Relaxed structures: amorphous Sb24Ga12As11.5Se52.5

A learned potential made each cell by melting and quenching, and set its density. DFT then relaxed only the atoms.

A cell of the glass (As9Ga10Sb19Se42), relaxed in r2SCAN-D3:
80
Lattice="13.2178 0 0 0 13.2178 0 0 0 13.2178" pbc="T T T"
Sb 0.062 8.869 0.095
Se 0.068 12.493 0.228
Se 3.792 0.332 0.374
Se 5.396 9.608 0.364
Sb 8.513 8.32 0.556
Se 10.718 6.922 0.785
Se 3.32 6.214 0.909
Se 11.394 2.789 1.079
Se 7.012 6.314 1.698
Ga 6.627 11.219 1.746
Ga 5.02 7.797 1.793
Sb 9.791 4.688 1.906
Se 8.586 9.98 2.505
Sb 10.107 1.039 2.698
Se 2.609 10.281 2.655
Sb 2.259 2.456 2.759
Se 4.682 3.462 2.778
Sb 0.842 8.417 2.871
Se 12.113 10.285 3.205
As 5.126 12.657 3.192
Se 0.838 4.508 3.511
Se 8.268 2.571 3.686
Ga 6.03 1.627 3.869
Se 5.358 8.165 4.13
Sb 0.421 12.183 4.272
Se 11.791 1.941 4.49
Se 11.601 6.815 4.745
Ga 3.791 9.909 4.735
As 2.12 6.098 4.761
Se 2.4 1.295 5.047
Se 8.289 6.248 4.985
Se 9.527 12.108 5.135
Sb 10.516 9.514 5.189
Sb 5.715 5.664 5.384
Se 5.285 11.667 5.381
Se 5.875 2.625 6.185
Sb 10.587 3.887 6.189
Sb 11.59 13.129 6.244
As 0.133 6.497 6.269
Ga 3.478 2.827 6.515
Se 2.399 9.115 6.495
As 1.058 11.094 6.654
As 13.213 4.053 6.831
Se 3.069 5.157 6.884
As 8.254 7.555 6.971
Se 12.129 10.112 7.19
Se 9.488 2.025 7.641
Se 6.086 6.757 7.709
As 9.869 6.09 8.244
Se 2.707 1.7 8.591
Sb 5.375 0.779 8.674
Sb 6.076 10.314 8.695
Se 7.933 12.157 8.852
Se 13.105 4.498 9.21
Sb 0.082 7.577 9.488
Se 8.339 5.011 9.693
Se 10.723 7.821 9.714
Se 12.316 0.596 9.882
Ga 1.962 3.521 10.093
Se 4.421 11.945 10.143
Sb 9.904 1.481 10.162
Se 0.544 10.405 10.185
Se 3.891 4.954 10.465
Se 3.463 8.542 10.545
Se 7.231 8.992 10.498
Se 6.168 2.075 10.759
Ga 8.302 11.108 11.027
Sb 10.198 4.129 11.31
Ga 12.168 11.916 11.346
Ga 2.833 6.689 11.775
Sb 1.789 0.487 11.924
Se 10.388 10.475 11.895
Ga 5.499 0.078 11.968
Se 0.408 6.58 12.018
Sb 2.341 10.245 12.137
Se 1.219 2.976 12.334
As 6.788 5.442 12.66
Sb 4.527 3.979 13.031
Se 7.514 12.513 12.952
As 8.338 3.578 13.158

A cell of the glass (As9Ga10Sb19Se42), relaxed in r2SCAN-D3:
80
Lattice="13.2178 0 0 0 13.2178 0 0 0 13.2178" pbc="T T T"
Sb 9.606 4.312 0.134
Se 0.689 8.268 0.086
Se 4.837 8.542 0.34
Se 5.861 4.286 0.445
Ga 12.998 3.683 0.6
Se 2.062 4.687 0.617
Se 8.492 7.032 0.602
Se 9.162 1.415 0.715
Se 6.328 12.623 0.757
Se 10.13 10.181 0.851
Se 13.196 1.35 1.023
Sb 3.895 12.3 1.534
Sb 2.571 9 1.73
Se 11.239 4.529 2.254
Se 3.523 1.546 2.376
Sb 7.144 10.762 2.427
Sb 11.102 0.628 2.489
Sb 11.245 8.577 2.639
Se 2.562 6.894 3.146
As 6.187 6.962 3.276
Se 12.823 10.481 3.348
Sb 5.048 4.47 3.419
Se 4.807 10.975 3.641
As 10.368 2.87 3.765
As 8.404 12.659 3.888
Se 7.148 3.083 4.049
As 6.3 0.748 4.237
Ga 2.009 1.769 4.231
Se 1.196 4.046 4.155
Se 9.5 9.043 4.505
Se 0.186 0.249 4.613
Sb 8.359 6.686 4.789
Sb 4.264 7.701 4.971
Ga 0.228 9.838 5.601
Se 13.2 7.517 5.683
Sb 12.055 3.073 5.819
Se 2.42 10.891 5.99
Se 4.48 5.275 6.052
Se 3.483 1.994 6.199
As 6.474 9.745 6.197
Ga 2.304 4.212 6.315
Sb 8.349 11.785 6.426
Se 6.464 0.316 6.629
Se 10.56 5.118 6.7
Se 10.382 1.155 6.849
Ga 12.443 13.199 6.852
Se 7.384 7.623 7.056
Se 12.006 10.861 7.352
Ga 0.68 6.923 7.853
Ga 3.262 9.698 7.917
Sb 3.112 13.071 7.866
Se 0.8 4.558 8.108
Se 7.379 3.344 8.161
Se 3.024 7.393 8.275
Se 5.539 10.292 8.29
Se 0.773 0.969 8.47
Sb 9.874 8.132 8.704
Sb 9.829 3.88 8.808
Ga 0.049 10.297 9.402
Se 12.685 7.968 9.72
Se 2.322 10.952 9.785
As 4.398 1.774 10.01
Se 7.063 12.826 9.96
Se 9.218 6.109 10.107
Se 3.637 4.004 10.159
Sb 9.524 11.935 10.195
Sb 7.059 2.147 10.433
Se 5.93 6.818 10.58
As 8.55 9.442 10.715
Se 11.171 1.504 10.848
Sb 0.274 0.441 11.15
Sb 3.76 8.088 11.079
Se 12.459 11.256 11.452
Sb 1.461 6.313 11.795
Se 11.835 4.877 12.105
Se 3.712 1.204 12.256
As 10.03 8.423 12.417
Ga 3.834 3.601 12.533
As 10.43 13.08 12.488
Ga 6.221 6.546 12.915

A cell of the glass (As9Ga9Sb20Se42), relaxed in r2SCAN-D3:
80
Lattice="13.2324 0 0 0 13.2324 0 0 0 13.2324" pbc="T T T"
Se 4.995 1.71 0.099
Se 0.086 9.876 0.118
Se 6.996 9.881 0.064
Sb 12.307 12.292 0.228
Se 8.886 0.635 0.564
As 8.969 4.027 0.591
Se 12.523 5.888 0.603
Sb 11.33 8.66 1.333
Se 3.052 6.796 1.515
Se 3.803 11.903 1.513
Se 1.797 3.364 1.629
Sb 7.242 2.324 1.7
Sb 12.409 3.563 1.838
Se 10.207 10.99 1.766
Ga 5.601 10.362 1.911
Se 0.435 0.171 2.141
Se 8.579 7.869 2.732
Sb 1.49 9.593 3.075
Se 5.897 4.869 3.395
Sb 3.273 5.053 3.53
Se 4.933 8.605 3.558
Ga 8.841 10.134 3.551
Se 6.889 11.629 3.653
Se 3.623 2.28 3.763
As 12.406 8.529 3.842
Ga 6.724 7.014 3.998
Se 13.02 6.177 4.084
As 0.395 11.922 4.069
Se 9.788 0.459 4.598
Sb 2.927 12.645 4.634
Se 9.324 4.081 4.755
Sb 9.939 6.681 5.393
As 2.535 8.675 5.399
Se 13.099 2.658 5.631
Se 10.064 10.217 5.611
Ga 10.76 2.321 5.81
Sb 6.052 10.119 5.762
Se 6.47 1.813 5.973
Sb 4.13 2.843 6.186
Se 7.51 6.956 6.317
As 3.47 10.716 6.396
As 9.739 12.433 6.607
Sb 0.312 5.987 6.697
Sb 7.891 3.686 7.021
Se 0.61 8.629 6.953
Se 2.868 0.642 7.053
Se 12.845 12.153 7.138
Se 7.29 12.226 7.433
Ga 0.437 1.184 7.461
Se 4.333 6.013 7.72
Se 11.148 6.094 7.695
Se 9.803 2.237 8
As 4.498 8.335 8.2
Sb 9.781 9.107 8.608
Sb 12.103 10.802 9.296
Se 13.007 2.349 9.48
Sb 2.096 8.872 9.544
Se 3.474 2.803 9.627
Se 6.339 8.49 9.741
Sb 8.213 11.238 9.726
Ga 3.446 5.296 9.807
Se 1.297 6.47 10.042
Se 8.323 5.197 10.277
Se 10.427 12.569 10.263
Se 7.034 1.741 10.463
Se 4.655 12.082 10.746
Sb 10.58 6.117 11.23
Se 10.213 8.696 11.18
Ga 5.207 3.12 11.321
Sb 1.417 2.04 11.41
Ga 5.438 9.754 11.539
Se 1.122 12.552 11.501
Se 4.863 5.415 11.76
Sb 9.56 2.328 11.856
As 6.385 0.016 12.063
Se 3.207 9.046 12.12
Ga 3.036 11.453 12.541
As 8.247 6.006 12.555
Se 12.187 2.254 12.833
Sb 1.821 5.321 13.063

A cell of the glass (As9Ga10Sb19Se42), relaxed in r2SCAN-D3:
80
Lattice="13.2178 0 0 0 13.2178 0 0 0 13.2178" pbc="T T T"
As 5.157 10.712 0.268
Se 2.917 2.426 0.444
Se 9.36 11.776 0.442
Se 10.683 4.733 0.574
Sb 1.314 4.937 0.673
Se 6.865 5.467 0.987
As 2.886 10.06 1.218
Se 12.473 0.889 1.254
Se 0.241 7.403 1.25
Se 5.133 12.874 1.384
Se 8.423 1.613 1.631
Ga 8.635 4.037 1.738
Se 6.463 9.266 1.769
Sb 2.585 12.697 1.787
Se 10.184 8.461 2.383
Sb 12.224 10.035 2.507
Sb 11.671 6.289 2.64
Ga 10.55 0.891 2.666
Se 0.997 4.071 3.123
As 3.623 6.858 3.39
Sb 7.051 11.185 3.449
Se 4.852 3.361 3.743
Se 10.67 11.901 3.758
Se 8.625 4.778 4.115
Se 11.382 2.479 4.258
Ga 2.847 4.778 4.415
Se 5.778 7.159 4.528
Se 2.204 8.319 4.584
Se 4.866 11.006 4.805
Sb 0.146 0.057 4.976
Se 7.905 0.983 4.979
Ga 6.343 4.808 4.985
As 8.779 10.278 5.413
Ga 9.384 2.89 5.473
Se 2.116 1.567 5.684
Sb 5.389 1.632 5.796
Se 1.383 11.12 5.91
Se 11.978 5.654 6
Ga 5.268 9.079 6.12
Sb 12.516 9.663 6.141
Ga 2.316 7.494 6.846
Se 2.715 5.155 6.896
Sb 8.654 12.542 6.987
Se 6.283 3.678 7.104
As 12.082 3.583 7.236
Se 7.446 9.226 7.227
As 11.952 0.273 7.31
As 8.175 6.891 7.439
Se 9.732 3.397 7.762
Se 11.482 11.222 7.945
Se 6.157 12.51 7.904
Sb 2.914 0.818 8.092
Se 4.017 8.681 8.079
Ga 11.873 6.609 8.16
Se 0.39 8.332 8.214
Sb 5.9 6.265 9.006
Se 9.819 7.453 9.09
Sb 1.902 11.611 9.231
Sb 0.351 0.824 9.366
Se 12.734 4.619 9.425
Ga 2.031 4.911 9.398
Se 3.661 3.276 9.889
Se 8.931 11.451 9.934
As 6.602 11.962 10.245
Se 7.321 4.496 10.428
Se 2.148 6.822 10.804
Se 6.196 7.949 10.986
Se 3.514 12.799 11.034
Se 10.293 1.836 11.195
Se 6.746 0.873 11.345
Se 11.356 9.007 11.825
Sb 8.044 6.393 12.022
Sb 8.931 9.843 12.001
Sb 4.832 3.67 12.143
Se 1.547 9.88 12.443
As 1.9 0.488 12.562
Ga 8.787 0.623 12.56
Sb 12.186 2.673 12.657
Sb 3.663 6.294 12.848
Sb 12.412 11.095 12.931

A cell of the glass (As10Ga9Sb19Se42), relaxed in r2SCAN-D3:
80
Lattice="13.2215 0 0 0 13.2215 0 0 0 13.2215" pbc="T T T"
Se 12.092 0.766 0.326
Ga 7.844 9.726 0.353
Se 2.702 0.819 0.474
Se 9.511 7.918 0.512
As 4.799 1.981 0.691
As 8.506 0.203 0.81
As 6.027 13.085 1.206
Se 5.34 5.365 1.316
Se 13.175 7.81 1.313
Sb 0.163 2.82 1.428
Sb 2.369 6.715 1.394
Se 11.279 4.294 1.942
Sb 7.933 5.379 1.918
Se 1.636 11.353 2.015
Sb 4.29 10.316 2.297
Se 7.38 10.5 2.543
Ga 11.502 13.198 2.526
Se 11.388 10.793 2.639
Ga 12.569 6.007 2.951
As 4.078 2.07 3.057
Se 1.64 5.162 3.33
Se 7.617 3.24 3.36
Se 9.304 0.452 3.475
Sb 9.278 8.794 3.525
Sb 0.4 9.548 3.475
As 5.968 0.506 3.609
Se 3.34 8.327 3.586
Sb 5.277 4.355 3.738
Se 12.977 1.395 3.819
Se 7.409 6.935 4.003
Sb 2.047 13.088 4.124
Se 4.688 11.742 4.496
Se 11.439 7.087 4.797
Se 1.024 11.273 5.756
Se 9.293 0.868 5.901
Sb 10.252 3.282 5.907
Se 8.994 9.619 6.035
Sb 12.039 12.776 6.144
Se 1.704 2.344 6.22
Sb 6.147 9.548 6.611
Sb 9.009 6.901 6.651
Se 8.102 4.24 6.98
Se 4.257 5.116 7.051
Se 0.609 6.268 7.162
Se 5.429 1.657 7.29
Sb 12.59 8.597 7.331
Se 3.458 8.927 7.455
As 0.177 1.305 7.788
Ga 3.42 2.923 7.831
Ga 2.73 6.719 8.058
As 11.524 2.824 8.235
Se 11.026 11.498 8.219
Se 2.879 12.378 8.22
Se 6.859 11.318 8.286
Se 6.961 7.601 8.368
Ga 7.172 2.753 8.688
As 10.782 7.283 8.786
Ga 5.14 12.901 8.757
Ga 5.474 5.783 9.058
Se 8.516 0.912 9.224
Ga 2.766 10.252 9.345
Sb 12.329 5.035 9.625
Se 0.521 9.21 9.729
Se 2.111 3.064 9.854
As 9.619 9.06 10.077
Sb 12.702 11.64 10.139
Se 6.333 4.116 10.435
Se 3.542 6.673 10.391
Sb 10.263 1.888 10.913
Se 5.261 0.497 11.003
Se 10.155 4.468 11.013
Sb 2.753 13.148 11.18
As 3.16 4.434 11.52
Sb 8.204 7.241 11.536
Se 3.153 10.562 11.663
Sb 11.121 10.125 12.068
Se 8.849 11.503 12.122
Se 6.2 8.753 12.168
Se 1.081 4.974 12.549
Se 8.306 2.152 12.77

A cell of the glass (As9Ga10Sb19Se42), relaxed in r2SCAN-D3:
80
Lattice="13.2178 0 0 0 13.2178 0 0 0 13.2178" pbc="T T T"
Se 11.067 8.241 0.047
Se 10.499 11.608 0.037
Se 7.133 9.98 0.309
Se 0.839 10.622 0.309
Se 5.026 3.634 0.58
As 3.015 9.801 0.929
Se 7.564 1.135 1.084
Sb 7.749 7.896 1.692
Sb 9.591 12.963 2.046
Se 0.823 7.57 2.213
As 11.016 2.631 2.411
Se 11.884 4.897 2.487
Se 5.277 7.223 2.485
Sb 7.214 11.36 2.588
Se 8.209 4.786 2.87
Sb 5.513 4.655 3.05
Se 12.899 1.332 3.123
Se 2.094 12.427 3.153
Sb 11.693 7.859 3.32
Se 5.133 1.438 3.756
Se 8.407 9.348 3.763
Se 12.218 10.503 3.808
As 9.033 2.845 4.047
Se 2.449 4.435 3.996
Ga 0.139 4.986 4.389
Sb 1.653 10.129 4.35
Ga 3.574 13.194 4.803
Se 8.042 12.724 5.298
Se 13.134 7.197 5.434
Se 4.652 11.078 5.436
Ga 13.076 1.414 5.502
Sb 6.801 1.78 5.7
Ga 10.014 3.942 6.023
Se 9.365 6.25 6.017
Sb 5.791 7.594 6.075
Ga 12.195 10.904 6.239
Se 11.287 13.17 6.161
Se 12.478 3.665 6.264
Se 2.225 1.311 6.43
Se 5.737 4.942 6.361
As 3.106 7.573 6.362
Sb 3.066 4.917 6.508
Se 1.228 10.757 6.836
As 7.853 11.19 7.081
Se 10.654 9.392 7.41
As 5.452 11.404 7.683
Sb 11.242 6.729 7.803
Se 8.999 2.85 7.922
Se 5.462 0.566 8.016
Ga 3.07 0.621 8.604
Se 6.515 8.232 8.571
Sb 10.72 1.041 8.663
Sb 3.088 7.986 9.046
As 8.762 12.353 9.081
Sb 6.445 5.78 9.44
Se 0.507 7.666 9.579
Se 12.887 3.615 9.656
As 3.789 5.553 9.91
Se 9.577 6.949 9.878
Sb 10.387 10.341 9.911
Se 2.655 11.764 9.875
Se 12.48 11.871 10.006
Se 3.234 2.142 10.505
Se 6.763 2.524 10.837
Ga 13.187 5.702 10.893
Sb 5.07 11.22 10.967
Ga 1.066 2.928 11.386
Se 10.261 1.749 11.502
Ga 2.64 0.108 11.782
Sb 7.954 0.414 11.776
Sb 10.741 5.962 11.989
Se 6.832 6.45 12.042
Ga 11.798 13.135 11.955
Se 3.641 8.903 12.073
Sb 4.084 6.167 12.566
Se 1.371 4.902 12.737
Se 0.632 0.959 12.859
Sb 7.498 3.928 12.932
As 0.325 8.298 13.165
Se 4.354 12.376 13.151
